Relaxed structures from a DFT study of Si on Hf's site in a stack of monoclinic HfO2(001) between Ti3AlC(001) electrodes

They can include metastable forms and reference structures, such as a clean host or a free molecule. Learned potentials proposed many of the starting structures, and made any amorphous part.

A periodic cell (Al24C16Hf59O120SiTi56, net moment 0.1 μB), relaxed in r2SCAN:
276
Lattice="11.465 0 0 0.1213 11.555 0 -0.1703 -0.0264 27.0617" pbc="T T T"
Al 5.216 0.056 0.027
Ti 5.579 3.14 0.006
Ti 2.545 6.093 0.044
Al 8.334 8.862 0.016
Al 10.958 0.054 0.065
Al 8.243 3.111 0.227
Al 5.383 5.815 0.217
Al 2.49 8.838 0.175
Ti 1.03 1.609 1.845
Ti 6.816 10.244 1.845
Ti 3.855 1.595 1.878
Ti 1.055 4.454 1.883
Ti 9.673 7.336 1.935
C 2.409 0.144 2.013
C 8.152 0.129 2.038
Ti 6.697 1.547 2.024
C 11.055 3.02 2.041
Ti 3.868 4.428 2.039
Ti 6.852 7.395 1.994
C 5.375 8.789 2.004
C 11.116 8.795 2.019
Ti 9.66 10.215 1.988
Ti 3.98 10.261 2.026
Ti 9.62 1.559 2.061
C 5.321 3.023 2.101
Ti 9.681 4.505 2.125
C 2.484 5.906 2.114
C 8.226 5.91 2.083
Ti 1.024 7.31 2.053
Ti 3.95 7.332 2.135
Ti 1.072 10.263 2.079
Ti 6.769 4.481 2.236
Al 5.263 0.127 4.138
Ti 8.047 0.051 4.116
Ti 2.464 0.248 4.13
Al 11.016 0.151 4.102
Al 2.448 3.019 4.144
Ti 11.168 3.066 4.131
Ti 11.034 8.73 4.124
Al 2.511 8.804 4.135
Al 8.231 8.795 4.122
Ti 5.462 8.878 4.119
Ti 5.213 2.925 4.189
Al 8.183 3.004 4.156
Ti 2.408 5.814 4.189
Al 5.342 5.92 4.188
Al 11.085 5.914 4.173
Ti 8.272 6.005 4.211
Ti 9.587 1.566 6.115
Ti 1.061 10.272 6.098
C 8.136 0.125 6.207
C 11.033 3.027 6.206
Ti 6.768 4.452 6.202
Ti 9.659 4.509 6.248
Ti 3.926 7.363 6.196
C 5.364 8.808 6.2
C 11.093 8.81 6.235
Ti 9.619 10.19 6.16
C 2.395 0.142 6.255
Ti 6.655 1.49 6.303
Ti 1.044 1.646 6.311
C 5.317 3.007 6.277
Ti 3.857 4.439 6.294
C 2.474 5.926 6.296
Ti 1.019 7.344 6.304
Ti 6.831 7.397 6.316
Ti 3.99 10.306 6.262
Ti 1.028 4.474 6.43
C 8.196 5.919 6.366
Ti 9.643 7.371 6.392
Ti 6.813 10.232 6.4
Ti 3.843 1.576 6.455
Al 10.913 0.084 8.004
Al 8.198 2.947 8.057
Al 2.493 8.939 8.079
Al 5.336 5.871 8.157
Al 11.046 5.91 8.233
Ti 8.223 0.202 8.339
Ti 10.964 2.838 8.317
Al 2.503 3.141 8.309
Ti 5.35 3.194 8.346
Ti 5.32 8.626 8.29
Ti 2.17 0.069 8.383
Al 5.208 0.074 8.382
Ti 2.571 6.208 8.442
Al 8.345 8.933 8.425
Ti 11.192 8.995 8.369
Ti 8.225 5.552 8.52
O 10.313 5.963 9.935
O 3.327 3.247 9.973
O 5.774 8.277 10.14
O 8.032 0.84 10.226
O 0.078 2.441 10.266
O 5.133 11.486 10.303
O 1.911 0.648 10.399
O 11.258 8.866 10.354
O 7.607 4.822 10.515
O 2.536 6.783 10.463
Hf 10.872 4.247 10.932
Hf 6.429 6.434 10.899
Hf 1.834 8.619 10.947
Hf 3.93 1.564 10.976
Hf 9.061 10.857 11.025
Si 0.553 1.151 11.148
Hf 7.748 2.808 11.061
Hf 3.184 4.991 11.22
Hf 10.152 7.465 11.323
O 5.764 2.474 11.421
Hf 5.521 9.797 11.385
O 10.697 0.227 11.492
O 8.154 7.246 11.636
O 1.188 4.706 11.663
O 3.579 9.396 11.675
O 9.629 3.103 12.115
O 5.105 5.378 12.092
O 7.471 10.048 12.159
O 0.557 7.562 12.363
O 3.529 3.24 12.536
O 3.169 0.751 12.62
O 10.371 5.605 12.561
O 5.888 7.828 12.639
O 1.382 9.998 12.607
O 8.327 0.813 12.662
O 0.682 1.696 12.726
O 9.753 8.796 12.902
O 7.387 3.796 13.009
O 2.873 6.057 13.127
O 5.267 10.629 13.272
Hf 5.422 3.502 13.411
Hf 10.097 1.233 13.496
Hf 0.874 5.795 13.528
Hf 7.752 8.186 13.477
Hf 3.169 10.421 13.548
Hf 9.084 4.523 13.841
Hf 4.574 6.815 13.907
Hf 0.087 9.131 13.905
Hf 7.008 11.479 13.919
Hf 2.359 2.174 13.957
O 5.87 1.684 14.214
O 1.334 3.957 14.284
O 8.248 6.369 14.256
O 3.632 8.569 14.311
O 10.686 11.014 14.285
O 10.058 2.859 14.777
O 5.492 5.107 14.813
O 0.955 7.424 14.929
O 7.87 9.781 14.862
O 3.163 0.461 15.053
O 3.949 3.054 15.146
O 8.567 0.784 15.192
O 10.858 5.382 15.158
O 6.311 7.718 15.196
O 1.718 9.988 15.217
O 1.107 1.812 15.638
O 8.116 4.23 15.685
O 10.41 8.805 15.686
O 3.619 6.526 15.81
O 6.028 11.211 15.829
Hf 4.85 1.37 16.135
Hf 0.288 3.693 16.085
Hf 7.192 6.037 16.114
Hf 9.541 10.64 16.115
Hf 2.638 8.308 16.157
Hf 8.582 2.421 16.511
Hf 4.027 4.687 16.538
Hf 10.931 7.02 16.542
Hf 1.69 0.066 16.586
Hf 6.37 9.345 16.553
O 6.58 2.16 16.881
O 2.015 4.402 16.89
O 4.361 9.099 16.905
O 8.919 6.687 16.952
O 11.263 11.279 16.955
O 10.463 2.683 17.436
O 5.919 5.008 17.493
O 1.356 7.293 17.53
O 8.272 9.625 17.511
O 3.599 0.369 17.579
O 8.869 0.54 17.777
O 4.306 2.824 17.762
O 11.22 5.155 17.786
O 6.659 7.467 17.801
O 2.104 9.761 17.851
O 8.21 3.48 18.337
O 1.305 1.129 18.366
O 3.66 5.66 18.422
O 10.556 8.087 18.357
O 6.001 10.302 18.432
Hf 10.757 0.811 18.734
Hf 6.206 3.137 18.723
Hf 1.646 5.423 18.753
Hf 8.547 7.763 18.774
Hf 3.997 10.055 18.794
Hf 9.925 4.168 19.146
Hf 3.054 1.796 19.182
Hf 5.388 6.448 19.181
Hf 0.812 8.736 19.201
Hf 7.734 11.067 19.171
O 6.671 1.323 19.522
O 2.054 3.569 19.509
O 4.382 8.205 19.537
O 11.405 10.578 19.62
O 9.096 6.015 19.671
O 10.803 2.484 20.025
O 1.703 7.056 20.13
O 3.935 0.116 20.162
O 6.312 4.757 20.153
O 8.621 9.387 20.154
O 4.728 2.72 20.343
O 9.294 0.39 20.368
O 0.174 5.008 20.44
O 7.056 7.336 20.41
O 2.501 9.62 20.545
O 8.825 3.836 20.941
O 11.18 8.4 21.011
O 6.691 10.795 21.012
O 1.981 1.456 21.055
O 4.395 6.152 21.05
Hf 5.57 0.994 21.337
Hf 1.039 3.288 21.332
Hf 7.951 5.642 21.437
Hf 3.437 7.924 21.433
Hf 10.323 10.271 21.403
Hf 9.262 2.035 21.713
Hf 4.884 4.307 21.79
Hf 0.259 6.624 21.819
Hf 7.136 8.981 21.829
Hf 2.497 11.209 21.92
O 2.833 3.919 22.123
O 7.309 1.634 22.226
O 5.12 8.726 22.206
O 0.539 10.879 22.383
O 11.153 2.283 22.514
O 9.751 5.946 22.513
O 2.129 6.855 22.669
O 4.268 0.028 22.783
O 6.702 4.633 22.83
O 9.093 9.217 22.771
O 9.583 0.221 22.945
O 5.061 2.441 22.891
O 7.448 7.186 22.964
O 0.576 4.718 23.116
O 2.869 9.337 23.296
O 8.876 3.139 23.574
O 11.341 7.744 23.614
O 4.448 5.305 23.659
O 6.805 10.064 23.676
O 1.957 0.718 23.851
Hf 2.508 4.87 23.929
Hf -0.049 0.833 23.965
Hf 6.988 2.54 24.092
Hf 9.325 7.364 24.068
Hf 4.82 9.799 24.11
Hf 3.786 1.589 24.319
Hf 10.353 4.264 24.257
Hf 6.13 6.195 24.427
Hf 8.666 10.668 24.384
Hf 1.626 8.145 24.494
O 5.317 7.987 24.876
O 7.62 0.808 24.96
O 2.651 3.2 25.029
O 11.151 2.573 25.065
O 8.125 6.031 25.056
O 2.23 6.388 25.175
O 5.353 2.398 25.307
O 10.592 11.225 25.317
O 9.06 8.857 25.432
O 4.301 11.463 25.411
Al 10.837 5.824 26.938
Ti 5.124 8.513 26.917
Ti 7.864 0.384 26.997
Al 2.372 3.045 26.957
Ti 10.837 3.025 26.96
Ti 7.925 5.708 26.997
Ti 10.979 8.744 26.973
Ti 2.469 11.471 26.97

A periodic cell (Al24C16Hf59O120SiTi56, net moment 0.2 μB), relaxed in r2SCAN:
276
Lattice="11.465 0 0 0.1213 11.555 0 -0.1703 -0.0264 27.0617" pbc="T T T"
Al 5.24 0.053 0.018
Ti 5.594 3.135 0
Ti 2.565 6.091 0.038
Al 8.348 8.856 0.014
Al 10.976 0.051 0.057
Al 8.259 3.109 0.229
Al 5.407 5.809 0.214
Al 2.508 8.832 0.172
Ti 1.05 1.607 1.827
Ti 6.836 10.24 1.838
Ti 3.877 1.591 1.862
Ti 1.074 4.452 1.871
Ti 9.693 7.332 1.931
C 2.428 0.14 1.982
C 8.172 0.125 2.035
Ti 6.72 1.544 2.021
C 11.074 3.017 2.027
Ti 3.888 4.423 2.03
Ti 6.873 7.391 1.987
C 5.396 8.785 2
C 11.135 8.792 2.014
Ti 9.678 10.209 1.977
Ti 4.001 10.257 2.017
Ti 9.642 1.553 2.055
C 5.341 3.018 2.093
Ti 9.7 4.501 2.126
C 2.505 5.903 2.103
C 8.245 5.906 2.08
Ti 1.045 7.308 2.05
Ti 3.973 7.325 2.134
Ti 1.091 10.26 2.069
Ti 6.789 4.476 2.235
Ti 8.073 0.038 4.114
Al 5.289 0.12 4.124
Al 11.035 0.142 4.088
Ti 2.489 0.245 4.094
Al 2.473 3.015 4.126
Ti 11.194 3.06 4.11
Ti 11.047 8.729 4.117
Al 2.532 8.799 4.123
Al 8.256 8.793 4.124
Ti 5.491 8.871 4.112
Ti 5.234 2.915 4.179
Al 8.204 2.996 4.15
Ti 2.431 5.805 4.176
Al 5.367 5.913 4.179
Al 11.108 5.911 4.162
Ti 8.295 6.009 4.209
Ti 9.618 1.55 6.104
Ti 1.079 10.272 6.085
C 2.432 0.138 6.204
C 8.16 0.121 6.202
C 11.059 3.024 6.177
Ti 6.796 4.446 6.192
Ti 9.684 4.502 6.227
Ti 3.954 7.354 6.177
C 5.391 8.8 6.194
C 11.118 8.8 6.222
Ti 9.65 10.189 6.191
Ti 4.013 10.293 6.239
Ti 6.671 1.478 6.295
Ti 1.066 1.635 6.265
C 5.341 3.006 6.262
Ti 3.881 4.431 6.284
C 2.5 5.916 6.272
Ti 1.044 7.332 6.287
Ti 6.86 7.393 6.315
Ti 3.87 1.571 6.431
Ti 1.053 4.467 6.411
C 8.222 5.913 6.368
Ti 9.668 7.364 6.407
Ti 6.838 10.224 6.402
Al 10.953 0.08 8.003
Al 8.227 2.937 8.039
Al 5.357 5.863 8.136
Al 2.525 8.914 8.058
Al 11.071 5.878 8.238
Ti 2.176 0.036 8.318
Ti 8.197 0.199 8.331
Ti 10.984 2.848 8.275
Al 2.517 3.114 8.286
Ti 5.417 3.182 8.325
Ti 5.35 8.611 8.287
Al 5.208 0.07 8.378
Ti 2.602 6.211 8.384
Al 8.372 8.938 8.438
Ti 11.263 8.945 8.354
Ti 8.24 5.528 8.527
O 10.35 5.893 9.949
O 3.187 3.302 9.999
O 5.776 8.288 10.143
Si 0.296 0.779 10.227
O 8.04 0.863 10.201
O 0.073 2.424 10.222
O 1.964 0.653 10.281
O 11.281 8.772 10.317
O 5.082 11.512 10.288
O 2.51 6.691 10.402
O 7.576 4.82 10.496
Hf 6.414 6.446 10.906
Hf 3.813 1.58 10.972
Hf 10.897 4.173 10.973
Hf 1.828 8.546 10.966
Hf 7.699 2.818 11.071
Hf 9.007 10.903 11.11
Hf 3.173 4.973 11.302
Hf 10.153 7.407 11.33
O 10.72 0.224 11.437
O 5.717 2.5 11.36
Hf 5.486 9.826 11.377
O 8.15 7.224 11.63
O 1.182 4.684 11.724
O 3.568 9.354 11.659
O 9.596 3.09 12.117
O 5.093 5.379 12.101
O 7.441 10.03 12.174
O 0.544 7.525 12.362
O 3.107 0.74 12.598
O 8.319 0.784 12.641
O 3.509 3.23 12.559
O 10.36 5.573 12.578
O 5.884 7.819 12.637
O 1.373 9.937 12.593
O 9.744 8.786 12.87
O 7.36 3.788 13.007
O 0.587 1.765 13.069
O 2.861 6.084 13.127
O 5.238 10.644 13.252
Hf 5.393 3.497 13.438
Hf 10.205 1.265 13.451
Hf 7.74 8.179 13.48
Hf 3.136 10.436 13.54
Hf 0.846 5.79 13.57
Hf 9.061 4.502 13.861
Hf 4.567 6.834 13.924
Hf 0.061 9.141 13.909
Hf 7.005 11.484 13.923
Hf 2.267 2.166 13.964
O 5.852 1.679 14.2
O 8.233 6.362 14.258
O 3.623 8.586 14.321
O 10.64 10.997 14.276
O 1.38 4.025 14.374
O 10.031 2.852 14.815
O 5.482 5.124 14.813
O 0.937 7.433 14.94
O 7.851 9.77 14.861
O 3.134 0.455 15.048
O 8.497 0.769 15.218
O 3.977 3.074 15.171
O 10.825 5.393 15.172
O 6.295 7.719 15.198
O 1.69 9.996 15.217
O 8.078 4.224 15.69
O 10.381 8.801 15.686
O 1.189 1.884 15.801
O 3.604 6.536 15.818
O 5.993 11.205 15.819
Hf 4.823 1.377 16.13
Hf 0.281 3.712 16.126
Hf 7.173 6.035 16.117
Hf 9.519 10.652 16.106
Hf 2.62 8.317 16.159
Hf 8.567 2.406 16.509
Hf 4.008 4.689 16.544
Hf 10.91 7.028 16.548
Hf 1.681 0.072 16.602
Hf 6.352 9.353 16.552
O 6.557 2.157 16.886
O 2.005 4.438 16.931
O 4.345 9.097 16.916
O 11.245 11.306 16.945
O 8.9 6.685 16.959
O 10.445 2.685 17.464
O 5.901 5.011 17.499
O 1.339 7.299 17.542
O 8.253 9.629 17.513
O 3.59 0.372 17.586
O 8.853 0.542 17.787
O 4.284 2.827 17.777
O 11.203 5.159 17.801
O 6.642 7.469 17.806
O 2.09 9.76 17.857
O 8.191 3.484 18.341
O 1.299 1.079 18.43
O 3.652 5.667 18.448
O 10.538 8.09 18.364
O 5.987 10.309 18.435
Hf 10.743 0.814 18.738
Hf 6.19 3.138 18.719
Hf 1.637 5.43 18.767
Hf 8.53 7.766 18.772
Hf 3.984 10.059 18.796
Hf 9.907 4.163 19.147
Hf 3.042 1.797 19.189
Hf 5.377 6.452 19.185
Hf 0.799 8.736 19.201
Hf 7.722 11.069 19.168
O 6.659 1.325 19.529
O 2.032 3.563 19.515
O 4.375 8.213 19.548
O 11.378 10.567 19.617
O 9.083 6.017 19.678
O 10.791 2.486 20.041
O 1.698 7.066 20.145
O 3.924 0.118 20.174
O 6.304 4.763 20.161
O 8.607 9.392 20.158
O 9.283 0.392 20.373
O 4.72 2.726 20.351
O 7.048 7.341 20.416
O 0.163 5.015 20.451
O 2.488 9.627 20.55
O 8.812 3.836 20.948
O 11.166 8.398 21.017
O 6.679 10.797 21.016
O 1.99 1.47 21.092
O 4.394 6.162 21.066
Hf 5.56 0.998 21.335
Hf 1.029 3.292 21.337
Hf 7.943 5.642 21.433
Hf 3.427 7.929 21.434
Hf 10.315 10.272 21.398
Hf 9.258 2.034 21.712
Hf 4.879 4.312 21.79
Hf 0.254 6.626 21.82
Hf 7.127 8.986 21.822
Hf 2.494 11.211 21.922
O 2.827 3.94 22.118
O 7.302 1.632 22.23
O 5.113 8.734 22.211
O 0.532 10.891 22.38
O 11.143 2.288 22.523
O 9.747 5.941 22.525
O 2.122 6.857 22.677
O 4.263 0.028 22.793
O 6.7 4.63 22.839
O 9.084 9.214 22.772
O 9.577 0.219 22.945
O 5.052 2.445 22.896
O 7.441 7.188 22.967
O 0.569 4.72 23.126
O 2.863 9.337 23.3
O 8.871 3.136 23.578
O 11.334 7.749 23.616
O 4.449 5.307 23.669
O 6.801 10.068 23.68
O 1.953 0.703 23.881
Hf 2.506 4.874 23.924
Hf -0.052 0.833 23.963
Hf 6.983 2.542 24.081
Hf 9.317 7.377 24.054
Hf 4.819 9.794 24.106
Hf 3.784 1.584 24.32
Hf 10.341 4.268 24.258
Hf 6.138 6.189 24.424
Hf 8.66 10.67 24.378
Hf 1.623 8.143 24.489
O 5.323 7.984 24.879
O 7.626 0.812 24.965
O 2.656 3.202 25.024
O 8.147 6.015 25.043
O 11.15 2.581 25.062
O 2.238 6.392 25.176
O 5.359 2.378 25.311
O 10.588 11.228 25.316
O 9.058 8.858 25.429
O 4.302 11.455 25.417
Al 2.387 3.045 26.945
Al 10.856 5.827 26.936
Ti 5.141 8.506 26.914
Ti 2.496 11.459 26.944
Ti 7.884 0.383 26.993
Ti 10.847 3.025 26.954
Ti 7.95 5.702 26.989
Ti 10.994 8.741 26.97

A periodic cell (Al24C16Hf59O120SiTi56, net moment 0.9 μB), relaxed in r2SCAN:
276
Lattice="11.465 0 0 0.1213 11.555 0 -0.1703 -0.0264 27.0617" pbc="T T T"
Al 5.226 0.051 0.026
Ti 5.588 3.136 0.004
Ti 2.555 6.09 0.044
Al 8.343 8.858 0.017
Al 10.968 0.049 0.063
Al 8.253 3.107 0.228
Al 5.395 5.811 0.216
Al 2.5 8.834 0.176
Ti 1.038 1.603 1.843
Ti 6.828 10.238 1.845
Ti 3.863 1.592 1.875
Ti 1.067 4.448 1.883
Ti 9.682 7.333 1.935
C 2.419 0.14 2.012
C 8.162 0.125 2.038
Ti 6.706 1.54 2.023
C 11.065 3.016 2.04
Ti 3.879 4.425 2.037
Ti 6.861 7.389 1.994
C 5.385 8.785 2.004
C 11.127 8.791 2.02
Ti 9.671 10.212 1.987
Ti 3.991 10.258 2.026
Ti 9.63 1.555 2.061
C 5.331 3.018 2.096
Ti 9.693 4.502 2.127
C 2.495 5.902 2.113
C 8.236 5.906 2.081
Ti 1.033 7.305 2.053
Ti 3.96 7.328 2.135
Ti 1.084 10.257 2.079
Ti 6.781 4.475 2.235
Ti 8.057 0.044 4.115
Al 5.274 0.121 4.137
Al 11.028 0.146 4.101
Ti 2.475 0.244 4.13
Al 2.46 3.014 4.143
Ti 11.183 3.06 4.129
Ti 11.045 8.725 4.124
Al 2.522 8.8 4.136
Al 8.242 8.79 4.122
Ti 5.473 8.871 4.119
Ti 5.222 2.918 4.182
Al 8.194 2.998 4.153
Ti 2.422 5.808 4.188
Al 5.354 5.914 4.187
Al 11.098 5.91 4.172
Ti 8.283 6.002 4.21
Ti 9.6 1.561 6.11
Ti 1.074 10.266 6.099
C 8.148 0.12 6.206
C 11.045 3.022 6.204
Ti 6.788 4.44 6.199
Ti 9.677 4.507 6.24
Ti 3.937 7.358 6.196
C 5.375 8.803 6.201
C 11.105 8.805 6.233
Ti 9.632 10.185 6.16
C 2.407 0.137 6.258
Ti 6.665 1.482 6.301
Ti 1.055 1.64 6.31
C 5.326 3.002 6.258
Ti 3.873 4.436 6.296
C 2.486 5.919 6.295
Ti 1.029 7.336 6.304
Ti 6.84 7.388 6.316
Ti 4.003 10.303 6.264
Ti 1.045 4.465 6.431
C 8.209 5.914 6.369
Ti 9.653 7.369 6.392
Ti 6.828 10.222 6.399
Ti 3.853 1.573 6.462
Al 10.92 0.081 8.003
Al 8.222 2.941 8.051
Al 2.505 8.933 8.079
Al 5.345 5.857 8.162
Al 11.055 5.901 8.233
Ti 8.228 0.201 8.337
Ti 10.978 2.837 8.314
Al 2.522 3.137 8.317
Ti 5.432 3.166 8.32
Ti 5.333 8.614 8.292
Ti 2.176 0.063 8.386
Al 5.216 0.07 8.383
Ti 2.581 6.207 8.44
Al 8.357 8.932 8.426
Ti 11.204 8.988 8.366
Ti 8.236 5.535 8.521
O 10.314 5.965 9.932
O 3.219 3.25 10.021
O 5.785 8.29 10.145
O 8.027 0.848 10.222
O 0.079 2.443 10.265
O 11.266 8.859 10.349
O 5.121 11.5 10.301
O 1.901 0.633 10.399
O 7.615 4.844 10.516
O 2.528 6.777 10.464
Hf 10.864 4.248 10.932
Hf 6.421 6.443 10.902
Hf 1.832 8.615 10.949
Hf 3.912 1.583 10.979
Hf 7.737 2.825 11.045
Hf 9.051 10.867 11.03
Si 0.549 1.151 11.148
Hf 3.17 4.994 11.237
Hf 10.148 7.467 11.32
O 5.749 2.496 11.396
Hf 5.512 9.812 11.38
O 10.69 0.231 11.493
O 8.149 7.258 11.632
O 1.173 4.714 11.675
O 3.576 9.396 11.675
O 9.621 3.104 12.112
O 5.098 5.385 12.096
O 7.461 10.053 12.158
O 0.551 7.565 12.367
O 3.162 0.756 12.619
O 3.529 3.246 12.551
O 10.359 5.61 12.56
O 5.883 7.83 12.64
O 1.379 9.999 12.607
O 8.323 0.809 12.663
O 0.678 1.698 12.726
O 9.749 8.805 12.896
O 7.38 3.802 13.001
O 2.865 6.061 13.136
O 5.26 10.635 13.271
Hf 5.419 3.51 13.415
Hf 10.091 1.238 13.495
Hf 0.862 5.798 13.533
Hf 7.747 8.192 13.474
Hf 3.164 10.426 13.548
Hf 9.075 4.526 13.838
Hf 4.57 6.821 13.909
Hf 0.081 9.136 13.905
Hf 7.002 11.482 13.918
Hf 2.353 2.177 13.962
O 5.867 1.691 14.211
O 1.329 3.96 14.287
O 8.241 6.373 14.255
O 3.627 8.574 14.313
O 10.683 11.02 14.286
O 10.053 2.864 14.776
O 5.487 5.111 14.815
O 0.949 7.429 14.933
O 7.865 9.785 14.861
O 3.158 0.465 15.054
O 8.561 0.789 15.192
O 3.945 3.057 15.153
O 10.853 5.386 15.159
O 6.306 7.721 15.198
O 1.714 9.993 15.218
O 1.103 1.816 15.641
O 8.108 4.233 15.681
O 10.403 8.809 15.685
O 3.617 6.532 15.814
O 6.024 11.215 15.828
Hf 4.845 1.374 16.137
Hf 0.283 3.697 16.087
Hf 7.189 6.042 16.114
Hf 9.536 10.645 16.115
Hf 2.634 8.312 16.159
Hf 8.578 2.426 16.51
Hf 4.023 4.691 16.54
Hf 10.927 7.025 16.543
Hf 1.686 0.069 16.587
Hf 6.367 9.349 16.553
O 6.576 2.163 16.882
O 2.011 4.406 16.892
O 4.357 9.104 16.906
O 8.915 6.689 16.952
O 11.259 11.282 16.956
O 10.459 2.686 17.436
O 5.916 5.012 17.494
O 1.353 7.297 17.533
O 8.268 9.629 17.511
O 3.596 0.373 17.58
O 8.865 0.544 17.777
O 4.304 2.827 17.765
O 11.216 5.159 17.787
O 6.656 7.471 17.803
O 2.102 9.765 17.852
O 8.207 3.485 18.336
O 1.303 1.131 18.368
O 3.658 5.662 18.425
O 10.553 8.092 18.357
O 5.999 10.306 18.433
Hf 10.753 0.814 18.734
Hf 6.203 3.14 18.724
Hf 1.642 5.426 18.755
Hf 8.544 7.767 18.774
Hf 3.995 10.058 18.795
Hf 9.922 4.171 19.146
Hf 3.051 1.799 19.183
Hf 5.386 6.451 19.182
Hf 0.81 8.739 19.202
Hf 7.732 11.07 19.171
O 6.67 1.327 19.523
O 2.051 3.571 19.509
O 4.38 8.208 19.538
O 11.404 10.581 19.62
O 9.094 6.018 19.672
O 10.8 2.488 20.024
O 1.702 7.059 20.131
O 3.933 0.119 20.163
O 6.31 4.76 20.154
O 8.619 9.39 20.154
O 4.726 2.723 20.344
O 9.293 0.393 20.368
O 0.172 5.011 20.441
O 7.055 7.338 20.411
O 2.499 9.623 20.546
O 8.823 3.839 20.941
O 11.178 8.402 21.011
O 6.689 10.797 21.012
O 1.982 1.46 21.058
O 4.395 6.156 21.053
Hf 5.568 0.997 21.338
Hf 1.037 3.291 21.333
Hf 7.95 5.645 21.437
Hf 3.435 7.927 21.435
Hf 10.323 10.275 21.403
Hf 9.262 2.037 21.714
Hf 4.883 4.31 21.791
Hf 0.259 6.626 21.82
Hf 7.135 8.984 21.829
Hf 2.496 11.212 21.922
O 2.832 3.924 22.122
O 7.309 1.635 22.226
O 5.12 8.728 22.206
O 0.538 10.882 22.384
O 11.154 2.28 22.51
O 9.752 5.949 22.512
O 2.129 6.854 22.67
O 4.268 0.028 22.785
O 6.702 4.635 22.83
O 9.093 9.218 22.77
O 9.583 0.222 22.945
O 5.06 2.443 22.892
O 7.448 7.188 22.966
O 0.572 4.719 23.12
O 2.869 9.337 23.297
O 8.878 3.14 23.573
O 11.342 7.748 23.612
O 4.449 5.305 23.661
O 6.805 10.066 23.677
O 1.957 0.717 23.854
Hf 2.507 4.87 23.928
Hf -0.049 0.837 23.967
Hf 6.99 2.54 24.09
Hf 9.327 7.368 24.066
Hf 4.822 9.796 24.111
Hf 3.788 1.587 24.321
Hf 10.346 4.275 24.264
Hf 6.136 6.191 24.427
Hf 8.667 10.668 24.383
Hf 1.628 8.143 24.495
O 5.323 7.984 24.877
O 7.625 0.809 24.961
O 2.655 3.2 25.028
O 8.14 6.017 25.047
O 11.15 2.58 25.061
O 2.236 6.388 25.175
O 5.358 2.391 25.308
O 10.592 11.226 25.316
O 9.06 8.856 25.43
O 4.302 11.46 25.413
Al 10.849 5.823 26.942
Ti 5.134 8.509 26.916
Ti 7.874 0.381 26.997
Al 2.38 3.042 26.956
Ti 10.844 3.024 26.96
Ti 7.939 5.702 26.993
Ti 10.989 8.739 26.975
Ti 2.479 11.466 26.968
